Relaxed crystal structures

PbIn2Te4 (R-3m), relaxed in r2SCAN+rVV10:
{"group": "R-3m", "cell": {"a": 4.32, "c": 41.847}, "sites": [["Pb", "3a", 0, 0, 0], ["In", "6c", 0, 0, 0.4276], ["Te", "6c", 0, 0, 0.129], ["Te", "6c", 0, 0, 0.2854]]}

InSbTe3 (P3m1), relaxed in r2SCAN+rVV10:
{"group": "P3m1", "cell": {"a": 4.266, "c": 10.254}, "sites": [["Te", "1a", 0, 0, 0], ["Sb", "1b", "1/3", "2/3", 0.1947], ["Te", "1c", "2/3", "1/3", 0.359], ["In", "1c", "2/3", "1/3", 0.813], ["Te", "1b", "1/3", "2/3", 0.6667]]}

BiInTe3 (P21/m), relaxed in r2SCAN+rVV10:
{"group": "P2_1/m", "cell": {"a": 7.495, "b": 4.309, "c": 10.578, "beta": 103.26}, "sites": [["Te", "2e", 0.2315, 0.25, 0.007], ["In", "2e", 0.1457, 0.75, 0.1942], ["Bi", "2e", 0.6489, 0.25, 0.1921], ["Te", "2e", 0.526, 0.75, 0.3526], ["Te", "2e", 0.0378, 0.25, 0.3477]]}

BiInTe3 (R3m), relaxed in r2SCAN+rVV10:
{"group": "R3m", "cell": {"a": 4.417, "c": 32.507}, "sites": [["Te", "3a", 0, 0, 0], ["Bi", "3a", 0, 0, 0.3919], ["Te", "3a", 0, 0, 0.7779], ["In", "3a", 0, 0, 0.916], ["Te", "3a", 0, 0, 0.543]]}

BiInTe3 (R-3m), relaxed in r2SCAN+rVV10:
{"group": "R-3m", "cell": {"a": 4.321, "c": 61.688}, "sites": [["Te", "6c", 0, 0, 0.3576], ["Bi", "6c", 0, 0, 0.0526], ["Te", "6c", 0, 0, 0.7529], ["In", "6c", 0, 0, 0.4509], ["Te", "6c", 0, 0, 0.1411]]}
